Relaxed structures: Pm-3m SmRh(110) on P213 CoSi(110)

3 cells of SmRh(110) on 2 of CoSi(110), with [1-11] along [1-10]; the film is strained by +3.0% and +3.0% in the plane and −2.9% along its normal. The learned potential PET-MAD placed the film on the substrate, for up to three pairs of terminations. DFT then relaxed up to 6 Å on each side of the interface, with the rest of the substrate held and the rest of the film rigid, and the same atoms of each slab alone.

The interface (32 Co, 15 Rh, 32 Si and 15 Sm atoms), relaxed in r2SCAN+rVV10:
94
Lattice="0 6.1884 0 -8.7518 0 0 0 0 35.84" pbc="T T F"
Si -6.101 6.063 6.58
Si -1.725 6.063 6.58
Si -7.012 3.649 7.138
Si -2.636 3.649 7.138
Co -8.267 5.526 7.154
Co -3.891 5.526 7.154
Co -4.862 3.165 7.797
Co -0.487 3.165 7.797
Co -7.006 1.526 7.968
Co -2.63 1.526 7.968
Si -4.778 1.011 8.473
Si -0.402 1.011 8.473
Co -6.1 5.308 8.715
Co -1.724 5.308 8.715
Si -8.342 4.651 9.226
Si -3.966 4.651 9.226
Si -6.157 3.07 9.59
Si -1.781 3.07 9.59
Si -6.975 0.593 10.162
Si -2.599 0.593 10.162
Co -8.286 2.43 10.186
Co -3.91 2.43 10.186
Co -4.842 0.003 10.835
Co -0.467 0.003 10.835
Co -7.025 4.641 11.082
Co -2.65 4.641 11.082
Co -6.1 2.203 11.72
Co -1.725 2.203 11.72
Si -4.786 4.063 11.708
Si -0.41 4.063 11.708
Si -8.342 1.547 12.285
Si -3.966 1.547 12.285
Si -6.154 0 12.673
Si -1.778 0 12.673
Si -6.976 3.667 13.276
Si -2.608 3.666 13.27
Co -8.287 5.534 13.255
Co -3.923 5.542 13.257
Co -4.84 3.094 13.911
Co -0.457 3.085 13.891
Co -7.021 1.545 14.162
Co -2.665 1.54 14.163
Si -4.788 0.971 14.828
Si -0.419 0.952 14.783
Co -6.101 5.295 14.821
Co -1.736 5.283 14.772
Si -8.344 4.639 15.383
Si -3.987 4.658 15.379
Si -6.154 3.108 15.796
Si -1.78 3.067 15.757
Co -8.294 2.419 16.292
Si -2.606 0.546 16.439
Si -6.919 0.555 16.413
Co -3.924 2.428 16.378
Co -0.512 6.146 16.924
Co -4.801 0.056 17.095
Co -2.705 4.571 17.146
Co -7.06 4.628 17.252
Co -6.123 2.193 17.877
Co -1.639 2.23 17.877
Si -0.445 4.105 17.872
Si -4.843 4.125 17.991
Si -8.308 1.366 18.298
Si -3.869 1.725 18.54
Rh -8.738 5.715 19.632
Sm -5.883 0.131 19.936
Sm -2.579 4.614 19.981
Rh -5.1 3.242 20.233
Rh -2.42 1.273 20.292
Sm -7.981 3.028 20.429
Sm -0.642 0.451 22.454
Sm -3.634 2.4 22.52
Rh -3.661 5.566 22.548
Rh -6.518 1.545 22.601
Rh -0.863 3.651 22.602
Sm -6.434 4.64 22.719
Sm -5.077 0.51 24.906
Rh -2.159 1.541 24.906
Sm -7.994 2.572 24.906
Rh -5.077 3.604 24.906
Sm -2.159 4.635 24.906
Rh -7.994 5.667 24.906
Sm -0.698 0.509 27.179
Sm -3.615 2.572 27.179
Sm -6.532 4.635 27.179
Rh -6.537 1.54 27.269
Rh -0.702 3.603 27.269
Rh -3.619 5.665 27.269
Rh -2.159 1.537 29.268
Rh -5.076 3.6 29.268
Rh -7.993 5.662 29.268
Sm -5.074 0.513 29.487
Sm -7.991 2.576 29.487
Sm -2.157 4.639 29.487

The strained slab of Pm-3m SmRh(110) alone (15 Rh and 15 Sm atoms), relaxed in r2SCAN+rVV10:
30
Lattice="0 6.1884 0 -8.7518 0 0 0 0 22.4" pbc="T T F"
Sm -5.19 0.477 6.443
Sm -8.108 2.54 6.443
Sm -2.27 4.607 6.443
Rh -2.103 1.742 6.763
Rh -5.017 3.811 6.763
Rh -7.94 5.865 6.763
Rh -6.637 1.526 8.797
Rh -0.802 3.589 8.797
Rh -3.718 5.652 8.799
Sm -0.814 0.469 8.864
Sm -3.731 2.532 8.862
Sm -6.649 4.593 8.863
Sm -5.222 0.428 11.202
Rh -2.305 1.46 11.202
Sm -8.14 2.491 11.202
Rh -5.222 3.522 11.202
Sm -2.305 4.554 11.202
Rh -8.14 5.585 11.202
Sm -0.844 0.427 13.475
Sm -3.761 2.49 13.475
Sm -6.678 4.553 13.475
Rh -6.683 1.458 13.565
Rh -0.848 3.521 13.565
Rh -3.765 5.584 13.565
Rh -2.304 1.455 15.565
Rh -5.222 3.518 15.565
Rh -8.139 5.581 15.565
Sm -5.22 0.432 15.783
Sm -8.137 2.495 15.783
Sm -2.303 4.558 15.783
